Relaxed structures from a DFT study of these cases:
- Mo vacancy in Al5Mo (R-3c)
- Al vacancy in Al5Mo (R-3c)
- Mo on Al's site in Al5Mo (R-3c)
- interstitial Mo in Al5Mo (R-3c)
- interstitial Al in Al5Mo (R-3c)
- Al on Mo's site in Al5Mo (R-3c)

They can include metastable forms and reference structures, such as a clean host or a free molecule. Learned potentials proposed many of the starting structures, and made any amorphous part.

A periodic cell (Al161Mo32), relaxed in r2SCAN:
193
Lattice="-9.8072 5.6622 8.7385 9.8072 5.6622 8.7385 0 11.3244 -8.7385" pbc="T T T"
Al -0.751 12.71 -6.545
Al 2.508 12.716 -4.459
Al -0.023 8.428 -4.431
Al -0.097 11.205 -4.424
Al -2.449 12.724 -4.416
Mo 2.427 9.923 -4.324
Mo 0.033 14.103 -4.305
Al 0.959 12.174 -2.385
Al -1.606 5.602 -2.177
Al 0.76 6.988 -2.164
Al -1.639 8.499 -2.18
Al 0.824 9.65 -2.179
Al -1.703 11.291 -2.197
Al -4.066 12.776 -2.182
Al 3.518 14.017 -2.184
Al -4.134 15.56 -2.184
Al 5.752 15.56 -2.184
Al 3.357 11.212 -2.148
Al -1.575 14.072 -2.144
Al 1.038 14.471 -1.803
Al -2.482 7.049 -0.063
Al -4.922 11.312 -0.058
Al -0.036 11.276 -0.076
Mo 2.406 12.765 -0.09
Al -2.46 15.595 -0.077
Al 2.534 15.642 -0.064
Al 7.384 15.56 -0.054
Al 0.016 2.801 -0.047
Mo 2.446 4.231 0.009
Al 2.439 7.056 -0.029
Mo -0.014 8.45 0.015
Mo 4.895 8.485 0.003
Al 4.928 11.316 -0.036
Mo -2.493 12.702 0.014
Al -7.348 15.559 -0.05
Mo -9.795 16.97 -0.004
Mo -4.903 16.978 0.001
Mo 4.946 16.981 0.01
Al -0.013 5.628 0.071
Al -2.475 9.883 0.06
Al 2.429 9.883 0.066
Al -4.908 14.147 0.058
Al 4.949 14.143 0.068
Al -0.178 14.075 0.265
Al -0.912 7.166 2.132
Al 1.609 2.856 2.199
Al -0.853 4.117 2.168
Al -3.222 5.632 2.194
Al 1.697 5.628 2.207
Al 4.039 7.115 2.207
Al -3.332 8.449 2.185
Al 1.582 8.413 2.214
Al 6.509 8.446 2.18
Al -5.697 9.898 2.185
Al -0.781 9.898 2.185
Al 4.126 9.898 2.185
Al -3.332 11.347 2.185
Al 6.509 11.35 2.19
Al 1.582 11.383 2.156
Al -0.912 12.63 2.238
Al -5.752 12.688 2.186
Al 4.039 12.681 2.163
Al -8.12 14.148 2.198
Al 6.588 14.128 2.189
Al -3.222 14.164 2.177
Al 1.697 14.168 2.163
Al -5.752 15.609 2.196
Al 4.078 15.608 2.191
Al 8.954 15.556 2.151
Al -0.853 15.679 2.202
Al -8.2 16.923 2.182
Al -3.3 16.948 2.181
Al 1.609 16.94 2.172
Al 6.53 16.924 2.191
Al 4.157 18.383 2.201
Al -0.178 5.721 4.105
Al -4.908 5.65 4.312
Al 4.949 5.653 4.302
Al -7.362 9.895 4.317
Al -2.475 9.913 4.31
Al 2.429 9.913 4.304
Al 7.365 9.894 4.311
Al -4.915 14.147 4.312
Al 4.89 14.133 4.308
Al -0.013 14.168 4.299
Al -2.419 18.398 4.305
Al 2.459 18.394 4.312
Al -2.46 4.201 4.448
Al 2.534 4.154 4.434
Mo -2.492 7.094 4.356
Al -4.922 8.484 4.428
Al -0.036 8.519 4.446
Al 4.928 8.48 4.406
Mo -4.92 11.319 4.373
Mo -0.014 11.346 4.355
Mo 4.895 11.311 4.367
Al -7.367 12.724 4.432
Al -2.482 12.747 4.434
Al 2.439 12.74 4.399
Al 7.341 12.709 4.424
Mo 7.334 15.531 4.364
Mo -2.451 15.569 4.365
Mo 2.446 15.565 4.361
Al -4.872 16.976 4.418
Al 0.016 16.995 4.418
Al 4.905 16.97 4.431
Mo -4.862 19.801 4.361
Mo 0.012 19.813 4.374
Mo 4.905 19.805 4.369
Mo 2.406 7.031 4.46
Al 1.038 5.325 6.173
Al -1.575 5.724 6.515
Al 3.357 8.584 6.518
Al 0.824 10.146 6.549
Al -1.639 11.297 6.55
Al 3.307 11.319 6.548
Al 5.662 12.738 6.545
Al 0.76 12.809 6.534
Al -1.606 14.194 6.548
Al 3.284 14.199 6.547
Al 0.842 15.543 6.549
Al -3.971 18.402 6.548
Al -6.511 5.691 6.556
Al 3.518 5.779 6.554
Al -8.951 7.021 6.556
Al -4.066 7.02 6.552
Al 5.836 7.056 6.561
Al -6.587 8.478 6.558
Al -1.703 8.505 6.568
Al 8.156 8.491 6.554
Al -8.965 9.916 6.559
Al -4.076 9.943 6.553
Al 5.774 9.961 6.552
Al -6.523 11.259 6.562
Al -4.146 12.72 6.563
Al -6.5 14.14 6.56
Al -4.034 15.497 6.556
Al 5.731 15.515 6.555
Al -1.652 16.967 6.555
Al 3.22 16.981 6.55
Al 0.856 18.438 6.552
Al -1.576 19.763 6.557
Al 3.296 19.767 6.553
Al 0.789 21.222 6.554
Al 0.959 7.623 6.756
Mo 0.033 5.693 8.675
Al -4.903 8.488 8.678
Al 4.936 8.483 8.691
Mo -2.473 9.928 8.744
Mo 2.427 9.873 8.694
Mo 7.356 9.889 8.744
Al -2.466 12.749 8.685
Al 2.44 12.735 8.677
Mo 4.887 14.139 8.736
Mo -0.006 14.157 8.74
Al 0.009 16.979 8.686
Mo -2.437 18.386 8.744
Mo 2.45 18.394 8.742
Al -7.348 7.064 8.797
Al -2.45 7.072 8.786
Al 2.508 7.08 8.83
Al 7.388 7.06 8.803
Al -0.097 8.591 8.795
Al -4.917 11.325 8.8
Al 4.892 11.311 8.797
Al -0.023 11.368 8.801
Al -2.443 15.565 8.798
Al 2.445 15.563 8.792
Al 0.024 19.796 8.789
Al -5.65 7.075 10.908
Al -0.751 7.086 10.915
Al -3.277 8.534 10.918
Al 1.608 8.536 10.927
Al 6.508 8.51 10.927
Al 4.056 9.849 10.913
Al -5.73 9.851 10.918
Al -3.219 11.33 10.92
Al 1.687 11.31 10.911
Al -0.841 12.788 10.929
Al 4.055 12.77 10.923
Al 1.611 14.101 10.92
Al -0.765 15.56 10.924
Al 1.611 17.019 10.927
Al -0.841 18.332 10.918
Al -0.853 9.903 10.958
Al 0.024 11.325 13.058
Mo -2.437 12.734 13.103
Mo 2.45 12.726 13.105
Mo -0.006 16.963 13.107
Al -2.423 9.898 13.162
Al 2.459 9.899 13.159
Al 0.009 14.141 13.161
Al -1.576 11.358 15.29

A periodic cell (Al161Mo32), relaxed in r2SCAN:
193
Lattice="-9.8072 5.6622 8.7385 9.8072 5.6622 8.7385 0 11.3244 -8.7385" pbc="T T T"
Al 1.584 11.28 -6.531
Al -0.772 12.742 -6.54
Al 2.603 12.858 -4.634
Al -2.49 12.696 -4.459
Al -0.02 8.451 -4.437
Mo 2.445 9.964 -4.279
Al -0.11 11.293 -4.304
Mo -0.051 14.146 -4.306
Mo -4.868 14.162 -4.325
Al 1.653 12 -2.565
Al -2.183 14.309 -2.385
Al 0.751 6.981 -2.178
Al -1.649 8.464 -2.184
Al 0.804 9.627 -2.185
Al -1.868 11.17 -2.184
Al 3.304 14.065 -2.224
Al -4.216 12.713 -2.148
Al 0.725 15.554 -2.145
Al 3.682 10.92 -1.982
Al -0.233 13.09 -1.804
Al -2.465 7.051 -0.054
Al 0.031 11.21 -0.064
Mo 2.473 12.689 -0.064
Mo -2.396 12.76 -0.09
Al -2.465 15.619 -0.076
Al 2.488 15.559 -0.078
Al 7.361 15.566 -0.061
Mo 0 0.005 0.009
Al -0.023 2.825 -0.048
Mo 2.445 4.248 0.005
Al 2.437 7.048 -0.048
Mo -0.015 8.452 0.009
Al -4.912 11.3 -0.036
Mo -7.348 12.745 0.003
Al 4.908 14.149 0.047
Al -7.357 15.586 -0.029
Mo 4.906 16.983 0.001
Al -0.021 5.635 0.065
Al -2.475 9.868 0.068
Al 2.436 9.851 0.091
Al 5.048 11.352 0.056
Al -4.904 14.18 0.066
Al 0.03 14.343 0.265
Al 1.55 2.919 2.168
Al -0.865 4.197 2.194
Al 4.048 4.214 2.193
Al -3.254 5.693 2.151
Al 1.675 5.672 2.189
Al -0.857 7.108 2.19
Al 4.061 7.127 2.174
Al 1.593 8.434 2.201
Al -3.307 8.456 2.189
Al -5.674 9.914 2.19
Al -0.771 9.891 2.19
Al 4.147 9.904 2.188
Al -8.188 11.365 2.18
Al -3.286 11.387 2.163
Al 1.618 11.363 2.171
Al 6.562 11.351 2.219
Al -5.739 12.703 2.185
Al -0.827 12.672 2.162
Al 4.071 12.671 2.176
Al 1.756 14.125 2.202
Al 6.589 14.135 2.179
Al -8.106 14.17 2.207
Al -3.181 14.164 2.155
Al -5.753 15.649 2.214
Al 4.079 15.609 2.181
Al 8.955 15.6 2.179
Al -0.854 15.7 2.238
Al 1.629 16.935 2.176
Al 6.511 16.919 2.169
Al -3.286 16.953 2.185
Al 4.145 18.402 2.196
Al -2.496 4.382 4.314
Al -4.938 5.707 4.307
Al -0.004 5.661 4.323
Al 4.906 5.665 4.311
Al -7.363 9.901 4.311
Al -2.454 9.924 4.308
Al 2.452 9.899 4.312
Al 7.355 9.881 4.32
Al 4.895 14.122 4.305
Al -4.878 14.166 4.304
Al 0.028 14.153 4.299
Al -2.426 18.413 4.31
Al 2.461 18.409 4.311
Al 2.427 4.27 4.447
Mo -7.362 7.087 4.369
Mo -2.465 7.109 4.364
Mo 2.451 7.076 4.369
Mo 7.355 7.078 4.366
Al -4.912 8.513 4.423
Al -0.004 8.493 4.431
Al 4.902 8.484 4.42
Mo -4.9 11.331 4.366
Mo 0.008 11.325 4.361
Mo 4.904 11.309 4.374
Al -7.369 12.718 4.405
Al -2.434 12.743 4.399
Al 2.462 12.715 4.417
Al 7.342 12.713 4.424
Mo 7.331 15.535 4.36
Mo -2.415 15.565 4.355
Mo 2.461 15.564 4.364
Al -4.852 16.997 4.446
Al 0.032 17.002 4.433
Al 4.889 16.957 4.418
Al -1.619 5.731 6.541
Al -4.048 9.954 6.545
Al -1.594 11.282 6.547
Al -4.099 12.702 6.548
Al 0.791 12.725 6.549
Al -6.493 14.026 6.517
Al -1.535 14.164 6.534
Al -3.873 15.439 6.549
Al 0.848 15.519 6.547
Al 5.674 15.464 6.548
Al -1.645 16.996 6.55
Al 5.671 4.25 6.552
Al -4.302 4.362 6.559
Al -6.576 5.75 6.574
Al 3.294 5.702 6.554
Al 8.194 5.705 6.558
Al 0.849 7.035 6.557
Al 5.743 7.033 6.555
Al -4.069 7.071 6.559
Al -6.594 8.491 6.561
Al -1.677 8.505 6.555
Al 3.222 8.488 6.553
Al 8.114 8.481 6.556
Al -8.972 9.917 6.554
Al 0.847 9.947 6.55
Al 5.736 9.931 6.554
Al -6.508 11.245 6.552
Al 8.183 11.25 6.551
Al 3.291 11.265 6.552
Al 5.655 12.71 6.557
Al 3.271 14.173 6.555
Al 3.189 16.971 6.556
Al -4.031 18.448 6.567
Al 0.841 18.456 6.563
Al -1.599 19.785 6.553
Al 3.247 19.785 6.56
Al -4.903 8.526 8.675
Al 0.009 8.508 8.68
Al 4.9 8.485 8.688
Mo -2.447 9.924 8.736
Mo 2.456 9.907 8.742
Mo 7.345 9.9 8.735
Al -2.44 12.745 8.676
Al 2.452 12.728 8.686
Mo 4.893 14.143 8.744
Mo -4.912 14.188 8.694
Mo 0.015 14.152 8.74
Al 0.026 16.987 8.685
Mo -2.414 18.404 8.744
Mo -4.923 5.689 8.753
Mo -0.002 5.709 8.752
Al -7.368 7.099 8.809
Al -2.452 7.103 8.798
Al 2.457 7.079 8.797
Al 7.351 7.071 8.797
Al -4.899 11.334 8.797
Al 0.007 11.327 8.792
Al 4.883 11.307 8.789
Al -2.392 15.562 8.801
Al 2.452 15.559 8.798
Al 0.018 19.821 8.8
Al -5.587 7.108 10.871
Al -0.756 7.114 10.924
Al 1.616 8.539 10.924
Al 6.507 8.541 10.921
Al -3.265 8.563 10.923
Al -0.828 9.886 10.923
Al 4.064 9.86 10.936
Al -3.217 11.329 10.922
Al 1.685 11.321 10.927
Al -0.841 12.78 10.92
Al 4.048 12.788 10.917
Al -3.297 14.11 10.91
Al 1.61 14.108 10.923
Al -0.753 15.56 10.929
Al -0.826 18.348 10.92
Mo -4.859 8.513 13.095
Mo 0.014 8.503 13.111
Al 0.002 11.329 13.055
Mo -0.002 16.969 13.102
Al -2.44 9.922 13.167
Al 2.454 9.92 13.17
Al -0.006 14.147 13.161
Al 0.764 9.921 15.3
Al 0.821 12.708 15.298

A periodic cell (Al160Mo33), relaxed in r2SCAN:
193
Lattice="-9.8072 5.6622 8.7385 9.8072 5.6622 8.7385 0 11.3244 -8.7385" pbc="T T T"
Mo -0.99 11.95 -6.6
Al 1.565 11.223 -6.54
Al -2.406 12.751 -4.518
Al 0.047 8.414 -4.383
Al 2.452 12.741 -4.438
Al 0.032 11.279 -4.349
Al 0.847 4.289 -2.175
Al 0.779 7.059 -2.153
Al -1.597 8.537 -2.186
Al 3.293 8.524 -2.168
Al -4.039 9.856 -2.185
Al 0.854 9.876 -2.203
Al -1.66 11.329 -2.203
Al 3.235 11.332 -2.191
Al -4.028 12.77 -2.217
Al 0.851 12.79 -2.217
Al -1.595 14.103 -2.204
Al 3.306 14.114 -2.183
Al -4.157 15.55 -2.173
Al 5.684 15.557 -2.178
Al -1.593 5.605 -2.144
Al 0.79 15.566 -2.145
Al 0.096 2.725 -0.169
Al -4.891 11.319 -0.068
Al 4.916 11.325 -0.06
Al 0.032 11.363 -0.089
Al -7.343 15.524 -0.056
Al -2.45 15.562 -0.067
Al 2.459 15.568 -0.056
Al -2.43 7.088 -0.046
Al 2.456 7.068 -0.046
Mo -4.903 8.486 0.008
Mo 0.034 8.564 -0.034
Al -2.436 9.917 0.044
Mo -2.444 12.74 -0.005
Mo 2.462 12.745 -0.006
Mo 7.379 12.762 0.025
Al 0.003 14.164 0.046
Al 7.381 15.606 -0.023
Mo -4.89 16.966 -0.005
Mo -0.005 16.993 0.014
Mo 4.868 16.971 -0.008
Mo -2.454 4.288 0.09
Al 0.011 5.656 0.125
Al 2.47 9.93 0.051
Al -4.898 14.135 0.057
Al 4.91 14.16 0.057
Al -1.122 2.939 1.996
Al -3.499 5.768 2.133
Al 1.518 2.779 2.164
Al 4.039 4.174 2.187
Al 1.668 5.632 2.223
Al 4.069 7.103 2.186
Al -0.816 7.527 2.161
Al -3.346 8.513 2.192
Al 1.667 8.478 2.174
Al -5.688 9.924 2.182
Al 4.151 9.901 2.187
Al -0.741 10.082 2.151
Al -8.186 11.341 2.196
Al 6.514 11.334 2.193
Al -3.292 11.383 2.181
Al 1.631 11.386 2.18
Al -5.735 12.69 2.191
Al 4.064 12.691 2.184
Al -0.838 12.757 2.188
Al -8.094 14.11 2.19
Al 6.525 14.071 2.218
Al -3.228 14.161 2.182
Al 1.675 14.151 2.183
Al 8.971 15.209 2.178
Al -5.742 15.61 2.19
Al -0.853 15.613 2.181
Al 4.035 15.577 2.181
Al 6.408 16.843 2.176
Al -3.297 16.944 2.183
Al 1.586 16.932 2.191
Al 4.057 18.349 2.197
Al -5.699 18.386 2.187
Al -0.792 18.391 2.184
Al -1.109 5.173 2.491
Al -4.958 5.649 4.329
Al 4.909 5.652 4.309
Mo -2.411 7.018 4.28
Al -7.353 9.886 4.323
Al -2.428 9.906 4.298
Al 2.475 9.929 4.313
Al 7.362 9.895 4.336
Al -4.897 14.147 4.315
Al 4.908 14.146 4.334
Al 0.003 14.165 4.318
Al -2.457 18.395 4.318
Al 2.43 18.388 4.316
Mo 0.02 2.938 4.388
Al -2.536 4.195 4.447
Al 2.47 4.218 4.426
Mo 2.495 7.111 4.383
Al -4.906 8.479 4.433
Al 4.922 8.491 4.437
Al 0.047 8.555 4.439
Mo -9.799 11.289 4.393
Mo -4.895 11.307 4.371
Mo 0.01 11.349 4.374
Mo 4.91 11.314 4.377
Al -7.332 12.712 4.448
Al -2.451 12.743 4.431
Al 7.37 12.716 4.445
Al 2.454 12.75 4.426
Mo -7.32 15.541 4.391
Mo 7.366 15.537 4.36
Mo -2.45 15.565 4.371
Mo 2.455 15.561 4.368
Al -4.899 16.983 4.43
Al -0.016 16.973 4.426
Al 4.904 16.98 4.435
Mo -4.898 19.808 4.37
Mo -0.01 19.794 4.355
Mo 4.856 19.811 4.376
Al 0.18 5.757 4.491
Al -1.59 5.676 6.537
Al 8.189 5.695 6.549
Al -4.047 7.003 6.531
Al -1.689 8.468 6.529
Al -4.056 9.937 6.548
Al -1.618 11.274 6.548
Al 3.283 11.286 6.543
Al 3.231 16.97 6.548
Al 0.849 18.397 6.538
Al 3.297 19.742 6.548
Al 0.788 21.175 6.518
Al -6.527 5.664 6.557
Al 3.296 5.7 6.555
Al 5.75 7.018 6.569
Al 0.873 7.088 6.61
Al -6.593 8.461 6.558
Al 3.227 8.506 6.553
Al 8.111 8.48 6.589
Al 0.839 9.971 6.562
Al 5.758 9.954 6.574
Al -6.509 11.257 6.568
Al -4.138 12.726 6.557
Al 0.76 12.746 6.551
Al 5.683 12.733 6.563
Al -1.613 14.197 6.558
Al 3.305 14.19 6.558
Al -4.064 15.519 6.555
Al 0.847 15.521 6.555
Al -1.688 16.989 6.563
Al -4.049 18.446 6.562
Al -1.6 19.787 6.563
Mo 0.059 22.536 8.628
Al -4.906 8.467 8.676
Al -0.03 8.499 8.687
Al 4.869 8.484 8.666
Mo -7.36 9.874 8.748
Mo -2.459 9.896 8.73
Mo 2.428 9.905 8.732
Al -2.46 12.73 8.682
Al 2.425 12.74 8.673
Mo -4.893 14.148 8.743
Mo -0.004 14.146 8.738
Al 0.009 16.953 8.685
Mo 2.476 18.36 8.735
Al 0.075 19.74 8.74
Al -7.323 7.006 8.787
Al -2.456 7.064 8.78
Al 2.437 7.07 8.804
Al 7.351 7.072 8.827
Al -4.906 11.299 8.802
Al -0.02 11.318 8.789
Al 4.836 11.315 8.756
Al -2.448 15.563 8.8
Al 2.458 15.555 8.796
Al -3.304 8.519 10.919
Al 1.573 8.518 10.917
Al 6.236 8.503 10.916
Al -0.864 9.85 10.916
Al 3.963 9.875 10.924
Al -3.228 11.307 10.925
Al 1.645 11.324 10.914
Al -0.854 12.767 10.921
Al 3.991 12.81 10.92
Al -3.289 14.097 10.928
Al 1.583 14.111 10.93
Al -0.773 15.527 10.939
Al -0.831 18.246 10.941
Al -0.019 11.295 13.032
Mo -2.447 12.733 13.114
Mo 2.443 12.73 13.099
Al -2.459 9.891 13.172
Al 2.427 9.887 13.165
Al -0.01 14.135 13.178
Al 0.857 12.63 15.232

A periodic cell (Al159Mo32), relaxed in r2SCAN:
191
Lattice="-9.8072 5.6622 8.7385 9.8072 5.6622 8.7385 0 11.3244 -8.7385" pbc="T T T"
Al -0.778 12.736 -6.548
Al 0 8.493 -4.491
Al -2.458 12.737 -4.437
Al 2.44 12.733 -4.443
Al -0.011 11.301 -4.335
Al 0.769 7.081 -2.202
Al -1.607 8.534 -2.202
Al 0.839 9.865 -2.202
Al -1.682 11.324 -2.195
Al 3.216 11.321 -2.193
Al -4.069 12.779 -2.182
Al 0.836 12.774 -2.197
Al 5.727 12.776 -2.195
Al -6.512 14.107 -2.175
Al -1.614 14.109 -2.189
Al 3.286 14.109 -2.191
Al -4.142 15.57 -2.182
Al 0.766 15.569 -2.182
Al 5.683 15.558 -2.171
Al 0.001 2.838 -0.063
Al -2.45 7.08 -0.068
Al 2.449 7.078 -0.068
Al -4.898 11.32 -0.063
Al 0.001 11.322 -0.068
Al 4.898 11.322 -0.063
Al -7.431 15.527 -0.073
Al 7.431 15.528 -0.073
Al -2.453 15.569 -0.06
Al 2.455 15.57 -0.061
Mo 0.002 0.111 -0.011
Mo -2.455 4.256 -0.001
Mo 2.456 4.256 -0.004
Mo -4.898 8.485 -0.004
Mo 0 8.493 -0.009
Mo 4.898 8.486 -0.001
Mo -7.261 12.683 -0.011
Mo -2.442 12.739 -0.001
Mo 2.442 12.739 -0.004
Mo 7.259 12.686 -0.011
Mo -4.909 16.983 0
Mo 0 16.989 0.007
Mo 4.909 16.984 0
Al 0.001 5.664 0.056
Al -2.451 9.907 0.056
Al 2.45 9.909 0.056
Al -4.903 14.151 0.063
Al -0.001 14.155 0.063
Al 4.904 14.154 0.06
Al -8.198 14.158 2.071
Al 9 15.548 2.071
Al -3.294 2.875 2.186
Al 1.605 2.865 2.178
Al -0.844 4.206 2.184
Al 4.058 4.201 2.185
Al -3.222 5.665 2.188
Al 1.683 5.661 2.184
Al -5.746 7.125 2.185
Al -0.842 7.12 2.181
Al 4.06 7.117 2.188
Al -3.294 8.452 2.184
Al 1.611 8.45 2.181
Al 6.513 8.45 2.186
Al -5.677 9.917 2.178
Al -0.768 9.91 2.181
Al 4.135 9.906 2.184
Al -3.29 11.368 2.184
Al 1.612 11.367 2.184
Al 6.522 11.361 2.191
Al -5.745 12.708 2.191
Al -0.838 12.698 2.188
Al 4.072 12.698 2.178
Al 6.614 14.148 2.165
Al -3.219 14.155 2.186
Al 1.688 14.154 2.185
Al -5.78 15.599 2.167
Al -0.84 15.619 2.193
Al 4.072 15.609 2.184
Al -8.217 16.925 2.165
Al -3.306 16.938 2.189
Al 1.613 16.941 2.192
Al 6.544 16.921 2.167
Al -5.681 18.395 2.184
Al -0.769 18.4 2.2
Al 4.146 18.395 2.189
Al -4.911 5.663 4.311
Al -0.001 5.663 4.309
Al 4.907 5.656 4.311
Al -7.356 9.923 4.295
Al -2.45 9.91 4.309
Al 2.452 9.907 4.309
Al 7.361 9.905 4.301
Al 4.916 14.149 4.295
Al -4.903 14.162 4.301
Al 0.004 14.161 4.311
Al -2.455 18.404 4.316
Al 2.452 18.399 4.316
Mo -4.904 2.833 4.372
Mo -0.003 2.835 4.369
Mo 4.897 2.832 4.368
Al -2.455 4.249 4.433
Al 2.449 4.245 4.429
Mo -7.352 7.083 4.368
Mo -2.45 7.08 4.371
Mo 2.449 7.078 4.371
Mo 7.354 7.076 4.372
Al -4.903 8.497 4.429
Al 0 8.493 4.433
Al 4.903 8.49 4.433
Mo -4.899 11.325 4.369
Mo 0.001 11.321 4.371
Mo 4.901 11.32 4.369
Al -2.448 12.742 4.433
Al 2.455 12.738 4.429
Al 7.381 12.742 4.404
Al -7.37 12.762 4.404
Mo -7.356 15.568 4.359
Mo -2.45 15.571 4.372
Mo 2.455 15.565 4.368
Mo 7.358 15.572 4.359
Al -4.913 16.978 4.426
Al 4.916 16.983 4.426
Mo 0 19.818 4.397
Al 0.012 17.002 4.461
Al -8.961 7.055 6.543
Al -6.587 8.502 6.548
Al 5.751 9.95 6.55
Al -8.967 9.957 6.545
Al -6.518 11.291 6.542
Al 8.197 11.284 6.543
Al -4.137 12.745 6.55
Al 5.682 12.739 6.542
Al -6.515 14.197 6.543
Al 3.301 14.193 6.548
Al 5.75 15.527 6.545
Al 3.235 16.974 6.543
Al -6.531 5.701 6.568
Al -1.611 5.705 6.558
Al 3.299 5.702 6.554
Al 8.202 5.709 6.563
Al -4.067 7.032 6.554
Al 0.844 7.034 6.559
Al 5.749 7.03 6.556
Al -1.686 8.492 6.559
Al 3.22 8.492 6.558
Al 8.13 8.489 6.556
Al -4.063 9.954 6.557
Al 0.842 9.954 6.559
Al -1.609 11.283 6.558
Al 3.296 11.281 6.557
Al 0.767 12.746 6.554
Al -1.607 14.204 6.556
Al -4.061 15.536 6.556
Al 0.847 15.545 6.568
Al -1.69 16.989 6.563
Al 0.845 18.482 6.621
Al -1.579 19.753 6.621
Al 0.734 21.218 6.621
Al -4.907 8.491 8.677
Al 0 8.493 8.684
Al 4.906 8.494 8.678
Mo -2.45 9.908 8.746
Mo 2.45 9.908 8.746
Al -2.453 12.742 8.678
Al 2.451 12.744 8.677
Mo -0.001 14.162 8.739
Al 0 17.074 8.666
Al -7.357 7.078 8.799
Al -2.455 7.075 8.807
Al 2.455 7.076 8.807
Al 7.359 7.081 8.802
Al -4.904 11.325 8.801
Al -0.001 11.328 8.807
Al 4.905 11.324 8.801
Al -2.456 15.572 8.802
Al 2.453 15.573 8.799
Al -0.802 18.423 10.81
Al -3.298 8.535 10.931
Al 1.612 8.536 10.939
Al -0.843 9.868 10.939
Al 4.056 9.865 10.932
Al -3.216 11.32 10.932
Al 1.685 11.329 10.931
Al -0.841 12.796 10.927
Al 1.608 14.124 10.923
Al -0.764 15.609 10.905
Al 1.603 17.056 10.904
Al 0.003 11.326 13.055
Mo -0.002 16.989 13.097
Al -2.444 9.891 13.199
Al 2.433 9.911 13.199
Al -0.003 14.168 13.165
